Relaxed structures: Fm-3m NaF(100) on P63/mmc LiO(10-10)

7 cells of NaF(100) on 3 of LiO(10-10), with [011] along [1-210]; the film is strained by +0.8% and −3.5% in the plane and +0.7% along its normal. The learned potential PET-MAD placed the film on the substrate, for up to three pairs of terminations. DFT then relaxed up to 6 Å on each side of the interface, with the rest of the substrate held and the rest of the film rigid, and the same atoms of each slab alone.

The interface (56 F, 72 Li, 56 Na and 72 O atoms), relaxed in r2SCAN+rVV10:
256
Lattice="3.1005 0 0 0 22.6872 0 0 0 48" pbc="T T F"
Li 1.56 5.667 6.828
Li 1.56 13.229 6.828
Li 1.56 20.791 6.828
O 0.01 4.896 7.549
O 0.01 6.44 7.543
O 0.01 12.458 7.549
O 0.01 14.002 7.543
O 0.01 20.021 7.549
O 0.01 21.565 7.543
Li 1.549 0.038 8.515
Li 1.544 3.74 8.521
Li 1.549 7.6 8.515
Li 1.544 11.302 8.521
Li 1.549 15.162 8.515
Li 1.544 18.864 8.521
O 0.001 1.125 9.264
O 0 2.65 9.263
Li 0.003 5.67 9.333
O 0.001 8.688 9.264
O 0 10.213 9.263
Li 0.003 13.232 9.333
O 0.001 16.25 9.264
O 0 17.775 9.263
Li 0.003 20.794 9.333
Li 1.551 1.89 10.162
O 1.553 4.907 10.206
O 1.552 6.433 10.203
Li 1.551 9.452 10.162
O 1.553 12.469 10.206
O 1.552 13.995 10.203
Li 1.551 17.015 10.162
O 1.553 20.032 10.206
O 1.552 21.558 10.203
Li 0.001 0.027 11.087
Li 3.097 3.757 11.092
Li 0.001 7.589 11.087
Li 3.097 11.319 11.092
Li 0.001 15.151 11.087
Li 3.097 18.881 11.092
O 1.55 1.121 11.976
O 1.55 2.66 11.976
Li 1.55 5.672 11.976
O 1.55 8.683 11.976
O 1.55 10.223 11.976
Li 1.55 13.234 11.976
O 1.55 16.246 11.976
O 1.55 17.785 11.976
Li 1.55 20.797 11.976
Li 0 1.891 12.871
O 0 4.902 12.871
O 0 6.441 12.871
Li 0 9.453 12.871
O 0 12.465 12.871
O 0 14.004 12.871
Li 0 17.015 12.871
O 0 20.027 12.871
O 0 21.566 12.871
Li 1.55 0 13.766
Li 1.55 3.781 13.766
Li 1.55 7.562 13.766
Li 1.55 11.344 13.766
Li 1.55 15.125 13.766
Li 1.55 18.906 13.766
O 0 1.121 14.661
O 0 2.66 14.661
Li 0 5.672 14.661
O 0 8.683 14.661
O 0 10.223 14.661
Li 0 13.234 14.661
O 0 16.246 14.661
O 0 17.785 14.661
Li 0 20.797 14.661
Li 1.55 1.891 15.556
O 1.55 4.902 15.556
O 1.55 6.441 15.556
Li 1.55 9.453 15.556
O 1.55 12.465 15.556
O 1.55 14.004 15.556
Li 1.55 17.015 15.556
O 1.55 20.027 15.556
O 1.55 21.566 15.556
Li 0 0 16.451
Li 0 3.781 16.451
Li 0 7.562 16.451
Li 0 11.344 16.451
Li 0 15.125 16.451
Li 0 18.906 16.451
O 1.55 1.121 17.346
O 1.55 2.66 17.346
Li 1.55 5.672 17.346
O 1.55 8.683 17.346
O 1.55 10.223 17.346
Li 1.55 13.234 17.346
O 1.55 16.246 17.346
O 1.55 17.785 17.346
Li 1.55 20.797 17.346
Li 0 1.88 18.232
O 0 4.913 18.231
O 0 6.44 18.228
Li 0 9.454 18.224
O 0 12.467 18.228
O 0 13.995 18.23
Li 0 17.027 18.232
O 0 20.034 18.302
O 0 21.561 18.302
Li 1.549 3.8 19.105
Li 1.549 7.566 19.121
Li 1.549 11.343 19.122
Li 1.549 15.109 19.104
Li 1.549 18.931 19.184
Li 1.549 22.666 19.182
O 3.1 2.665 19.974
Li 3.1 5.722 20.024
O 3.1 8.692 20.001
O 3.1 10.217 20.001
Li 3.1 13.188 20.023
O 3.1 16.244 19.975
O 3.1 1.139 20.055
O 3.1 17.771 20.056
Li 3.1 20.799 20.181
Li 1.55 1.942 20.904
O 1.55 4.973 20.919
O 1.55 6.487 20.929
Li 1.55 9.455 20.889
O 1.55 12.424 20.929
O 1.55 13.938 20.919
Li 1.549 16.968 20.905
O 1.549 20.034 21.107
O 1.549 21.563 21.107
Li 3.1 3.902 21.592
Li 3.099 15.008 21.593
Li 3.099 7.53 21.69
Li 3.099 11.381 21.69
Li 3.099 0.041 21.845
Li 3.098 18.871 21.845
O 1.55 2.911 22.556
O 1.55 16 22.558
O 1.55 8.685 22.677
O 1.55 10.229 22.675
O 1.55 1.387 22.789
O 1.55 17.524 22.788
Li 3.1 2.296 23.418
Li 3.1 9.458 23.413
Li 3.1 16.617 23.418
Na 1.549 4.527 25.001
Na 1.549 14.395 25.002
F 3.099 6.148 25.063
Na 1.549 7.761 25.077
Na 1.549 11.161 25.076
F 3.099 12.775 25.063
Na 1.549 20.806 25.104
Na 1.549 1.2 25.236
F 3.099 2.853 25.163
F 3.1 9.461 25.199
F 3.099 16.07 25.165
Na 1.549 17.724 25.234
F 3.099 19.253 25.192
F 3.099 22.359 25.195
Na 3.099 2.963 27.442
F 1.549 4.572 27.377
Na 3.099 6.192 27.378
F 1.549 7.821 27.393
Na 3.099 9.463 27.431
F 1.549 11.105 27.393
Na 3.099 12.734 27.376
F 1.549 14.353 27.377
Na 3.099 15.963 27.442
F 1.549 1.337 27.473
F 1.549 17.589 27.472
Na 3.099 19.216 27.476
F 1.549 20.807 27.471
Na 3.099 22.397 27.478
Na 1.548 1.36 29.747
F 3.098 2.985 29.729
Na 1.548 4.603 29.712
F 3.098 6.217 29.705
Na 1.548 7.836 29.709
F 3.098 9.464 29.716
Na 1.548 11.093 29.709
F 3.099 12.711 29.705
Na 1.548 14.325 29.712
F 3.099 15.943 29.729
Na 1.548 17.568 29.746
F 3.098 19.189 29.753
Na 1.548 20.808 29.753
F 3.098 22.427 29.753
F 1.548 1.363 32.028
Na 3.098 2.983 32.028
F 1.548 4.604 32.028
Na 3.098 6.224 32.028
F 1.548 7.845 32.028
Na 3.098 9.465 32.028
F 1.548 11.086 32.028
Na 3.098 12.706 32.028
F 1.548 14.327 32.028
Na 3.098 15.947 32.028
F 1.548 17.568 32.028
Na 3.098 19.188 32.028
F 1.548 20.809 32.028
Na 3.098 22.429 32.028
Na 1.548 1.363 34.316
F 3.098 2.983 34.316
Na 1.548 4.604 34.316
F 3.098 6.224 34.316
Na 1.548 7.845 34.316
F 3.098 9.465 34.316
Na 1.548 11.086 34.316
F 3.098 12.706 34.316
Na 1.548 14.327 34.316
F 3.098 15.947 34.316
Na 1.548 17.568 34.316
F 3.098 19.188 34.316
Na 1.548 20.809 34.316
F 3.098 22.429 34.316
F 1.548 1.363 36.604
Na 3.098 2.983 36.604
F 1.548 4.604 36.604
Na 3.098 6.224 36.604
F 1.548 7.845 36.604
Na 3.098 9.465 36.604
F 1.548 11.086 36.604
Na 3.098 12.706 36.604
F 1.548 14.327 36.604
Na 3.098 15.947 36.604
F 1.548 17.568 36.604
Na 3.098 19.188 36.604
F 1.548 20.809 36.604
Na 3.098 22.429 36.604
Na 1.554 1.365 38.908
F 0.006 2.986 38.901
Na 1.554 4.606 38.908
F 0.006 6.227 38.901
Na 1.554 7.847 38.908
F 0.006 9.468 38.901
Na 1.554 11.088 38.908
F 0.006 12.709 38.901
Na 1.554 14.329 38.908
F 0.006 15.951 38.901
Na 1.554 17.571 38.908
F 0.006 19.192 38.901
Na 1.554 20.812 38.908
F 0.006 22.433 38.901
F 1.55 1.361 41.23
Na 3.099 2.98 41.191
F 1.55 4.601 41.23
Na 3.099 6.221 41.191
F 1.55 7.843 41.23
Na 3.099 9.462 41.191
F 1.55 11.084 41.23
Na 3.099 12.703 41.191
F 1.55 14.325 41.23
Na 3.099 15.944 41.191
F 1.55 17.566 41.23
Na 3.099 19.185 41.191
F 1.55 20.807 41.23
Na 3.099 22.426 41.191

The strained slab of Fm-3m NaF(100) alone (56 F and 56 Na atoms), relaxed in r2SCAN+rVV10:
112
Lattice="3.1005 0 0 0 22.6872 0 0 0 30.24" pbc="T T F"
Na 1.546 1.365 7.089
F 3.097 2.986 7.074
Na 1.546 4.607 7.09
F 3.097 6.228 7.072
Na 1.547 7.848 7.087
F 3.097 9.469 7.071
Na 1.547 11.09 7.089
F 3.098 12.71 7.073
Na 1.548 14.33 7.089
F 3.098 15.951 7.073
Na 1.548 17.572 7.088
F 3.097 19.191 7.072
Na 1.546 20.812 7.09
F 3.097 22.433 7.072
F 1.548 1.367 9.384
Na 3.097 2.988 9.382
F 1.547 4.608 9.384
Na 3.096 6.229 9.378
F 1.547 7.849 9.382
Na 3.097 9.469 9.379
F 1.549 11.089 9.383
Na 0.001 12.71 9.379
F 1.55 14.331 9.384
Na 3.098 15.952 9.38
F 1.548 17.572 9.384
Na 3.097 19.192 9.38
F 1.546 20.813 9.384
Na 3.095 22.435 9.38
Na 1.548 1.367 11.684
F 3.099 2.988 11.684
Na 1.548 4.608 11.685
F 3.097 6.229 11.683
Na 1.546 7.849 11.683
F 3.097 9.469 11.684
Na 1.546 11.089 11.685
F 3.097 12.711 11.684
Na 1.547 14.331 11.684
F 3.098 15.952 11.684
Na 1.546 17.572 11.684
F 3.097 19.193 11.684
Na 1.548 20.814 11.684
F 3.098 22.434 11.684
F 1.547 1.368 13.984
Na 3.097 2.989 13.984
F 1.547 4.609 13.984
Na 3.097 6.23 13.984
F 1.547 7.85 13.984
Na 3.097 9.471 13.984
F 1.547 11.091 13.984
Na 3.097 12.712 13.984
F 1.547 14.332 13.984
Na 3.097 15.953 13.984
F 1.547 17.573 13.984
Na 3.097 19.194 13.984
F 1.547 20.814 13.984
Na 3.097 22.435 13.984
Na 1.547 1.368 16.272
F 3.097 2.989 16.272
Na 1.547 4.609 16.272
F 3.097 6.23 16.272
Na 1.547 7.85 16.272
F 3.097 9.471 16.272
Na 1.547 11.091 16.272
F 3.097 12.712 16.272
Na 1.547 14.332 16.272
F 3.097 15.953 16.272
Na 1.547 17.573 16.272
F 3.097 19.194 16.272
Na 1.547 20.814 16.272
F 3.097 22.435 16.272
F 1.547 1.368 18.56
Na 3.097 2.989 18.56
F 1.547 4.609 18.56
Na 3.097 6.23 18.56
F 1.547 7.85 18.56
Na 3.097 9.471 18.56
F 1.547 11.091 18.56
Na 3.097 12.712 18.56
F 1.547 14.332 18.56
Na 3.097 15.953 18.56
F 1.547 17.573 18.56
Na 3.097 19.194 18.56
F 1.547 20.814 18.56
Na 3.097 22.435 18.56
Na 1.553 1.371 20.864
F 0.005 2.992 20.857
Na 1.553 4.612 20.864
F 0.005 6.233 20.857
Na 1.553 7.853 20.864
F 0.005 9.474 20.857
Na 1.553 11.094 20.864
F 0.005 12.715 20.857
Na 1.553 14.335 20.864
F 0.005 15.956 20.857
Na 1.553 17.576 20.864
F 0.005 19.197 20.857
Na 1.553 20.817 20.864
F 0.005 22.438 20.857
Na 3.098 2.986 23.147
Na 3.098 6.227 23.147
Na 3.098 9.468 23.147
Na 3.098 12.709 23.147
Na 3.098 15.95 23.147
Na 3.098 19.191 23.147
Na 3.098 22.432 23.147
F 1.549 1.366 23.186
F 1.549 4.607 23.186
F 1.549 7.848 23.186
F 1.549 11.089 23.186
F 1.549 14.33 23.186
F 1.549 17.571 23.186
F 1.549 20.812 23.186
